Relaxed point defects in Ta2VSe2S4 (Cm)

Each is one defect in a periodic cell, named by the atoms that it adds and removes. Nearby atoms may have rearranged, and its site needn't be the most stable one. Unless it was free, the lattice is the bulk crystal's, which may come from another functional.

One V vacancy (S32Se16Ta16V7, net moment 1 μB), relaxed in r2SCAN+rVV10:
71
Lattice="6.7815 5.0103 6.2376 7.7908 20.0366 12.4996 -3.7786 -0.0099 12.5724" pbc="T T T"
S 1.975 5.001 4.735
Ta 3.887 8.358 6.24
Ta 1.01 3.344 6.269
V 3.849 5.004 6.266
S 1.98 4.999 7.794
S 4.862 10.01 7.767
Se 4.83 6.653 7.938
S -0.019 4.972 10.975
S 5.847 8.388 11.027
S 3.005 10.027 10.985
S 5.834 11.663 11.024
S 8.706 13.373 11.014
S 5.863 15.019 10.978
S 2.975 6.683 11.061
Ta -0.911 3.343 12.516
Ta 4.911 6.667 12.487
Ta 2.045 8.356 12.497
V 4.883 10.017 12.531
Ta 7.782 11.661 12.502
Ta 4.896 13.363 12.512
V 7.743 15.026 12.508
Ta 7.789 18.382 12.494
S 5.873 15.018 14.034
S 8.773 20.031 14.022
S 0.021 4.967 14.059
S 3.004 9.997 14.056
Se 3.004 6.657 14.207
Se 5.843 8.368 14.209
Se 5.845 11.663 14.212
Se 8.732 13.371 14.187
Se 8.731 16.671 14.181
S 6.864 20.011 17.233
S 1.031 6.629 17.338
S 3.893 8.341 17.306
S 1.062 9.995 17.268
S 3.898 11.63 17.3
S 6.852 13.324 17.289
S 3.997 14.96 17.258
S 6.858 16.615 17.292
S 9.72 18.379 17.281
S 9.718 21.672 17.273
S 12.605 23.393 17.27
Ta 5.873 11.608 18.747
Ta 5.91 18.328 18.746
Ta 11.67 21.677 18.748
Ta 2.993 6.634 18.803
V 2.943 9.983 18.804
Ta 2.995 13.334 18.798
V 5.879 14.978 18.788
Ta 8.81 16.662 18.77
V 8.758 20.015 18.773
S 4.005 14.979 20.316
S 6.866 20.01 20.275
Se 6.872 13.306 20.438
Se 12.624 23.384 20.437
Se 3.932 8.348 20.482
Se 3.943 11.628 20.481
Se 6.854 16.628 20.465
Se 9.732 18.378 20.458
Se 9.735 21.672 20.461
S 4.978 20.017 23.526
S 4.928 16.658 23.583
S 7.821 18.372 23.563
S 7.847 21.663 23.559
S 10.755 23.311 23.563
Ta 6.893 16.662 25.045
Ta 9.822 21.641 25.008
V 6.871 20.013 25.061
Se 7.84 18.371 26.742
Se 7.87 21.685 26.712
Se 10.794 23.322 26.722
